Relaxed structures: Im-3m Mo(110) on Pm-3m YbIn(110)

6 cells of Mo(110) on 2 of YbIn(110), with [1-1-1] along [1-10]; the film is strained by −3.0% and −3.0% in the plane and +2.1% along its normal. The learned potential PET-MAD placed the film on the substrate, for up to three pairs of terminations. DFT then relaxed up to 6 Å on each side of the interface, with the rest of the substrate held and the rest of the film rigid, and the same atoms of each slab alone.

The interface (In10Mo36Yb10), relaxed in r2SCAN+rVV10:
56
Lattice="0 5.2905 0 -7.4818 0 0 0 0 38.4" pbc="T T F"
Yb -3.741 0.006 6.677
Yb 0 0.006 6.677
In -5.615 2.654 7.054
In -1.875 2.654 7.054
In -5.609 0.003 9.423
In -1.869 0.003 9.423
Yb -3.742 2.647 9.729
Yb -0.001 2.647 9.729
Yb -3.741 0 12.358
Yb 0 0 12.358
In -5.611 2.645 12.358
In -1.87 2.645 12.358
In -5.61 0.015 15
In -1.874 0.005 15.002
Yb -3.742 2.655 15.111
Yb -0.001 2.655 15.088
Yb -3.745 0.01 17.706
Yb 0 0.012 17.692
In -1.789 2.587 17.817
In -5.698 2.726 17.818
Mo -2.461 0.926 20.334
Mo -0.01 2.652 20.304
Mo -5.04 4.379 20.333
Mo -4.991 1.702 20.369
Mo -2.51 3.602 20.368
Mo -0.011 0.006 20.523
Mo -3.751 0.006 22.642
Mo -6.238 0.894 22.631
Mo -1.267 1.778 22.635
Mo -3.751 2.652 22.622
Mo -6.236 3.525 22.636
Mo -1.264 4.41 22.632
Mo -0.009 0.007 24.918
Mo -2.505 0.889 24.913
Mo -4.991 1.77 24.911
Mo -0.009 2.652 24.906
Mo -2.509 3.534 24.911
Mo -4.996 4.415 24.913
Mo -3.752 0.007 27.188
Mo -6.246 0.888 27.188
Mo -1.258 1.77 27.188
Mo -3.752 2.652 27.188
Mo -6.246 3.534 27.188
Mo -1.258 4.415 27.188
Mo -0.01 0.007 29.456
Mo -2.504 0.889 29.456
Mo -4.998 1.771 29.456
Mo -0.01 2.653 29.456
Mo -2.504 3.535 29.456
Mo -4.998 4.416 29.456
Mo -3.753 0.005 31.664
Mo -6.247 0.887 31.664
Mo -1.259 1.769 31.664
Mo -3.753 2.651 31.664
Mo -6.247 3.532 31.664
Mo -1.259 4.414 31.664

The strained slab of Im-3m Mo(110) alone (Mo36), relaxed in r2SCAN+rVV10:
36
Lattice="0 5.2905 0 -7.4818 0 0 0 0 25.6" pbc="T T F"
Mo -0.016 0.004 7.161
Mo -2.51 0.886 7.161
Mo -5.005 1.769 7.161
Mo -0.017 2.65 7.161
Mo -2.511 3.531 7.16
Mo -5.004 4.413 7.16
Mo -3.755 0.006 9.368
Mo -6.249 0.888 9.368
Mo -1.261 1.77 9.368
Mo -3.755 2.651 9.367
Mo -6.249 3.533 9.367
Mo -1.26 4.415 9.367
Mo -0.011 0.007 11.647
Mo -2.505 0.889 11.647
Mo -4.999 1.771 11.646
Mo -0.011 2.653 11.647
Mo -2.505 3.535 11.646
Mo -4.999 4.416 11.647
Mo -3.752 0.008 13.93
Mo -6.246 0.889 13.93
Mo -1.258 1.771 13.93
Mo -3.752 2.653 13.93
Mo -6.246 3.535 13.93
Mo -1.258 4.417 13.93
Mo -0.01 0.009 16.198
Mo -2.504 0.89 16.198
Mo -4.998 1.772 16.198
Mo -0.01 2.654 16.198
Mo -2.504 3.536 16.198
Mo -4.998 4.417 16.198
Mo -3.753 0.006 18.405
Mo -6.247 0.888 18.405
Mo -1.259 1.77 18.405
Mo -3.753 2.652 18.405
Mo -6.247 3.533 18.405
Mo -1.259 4.415 18.405
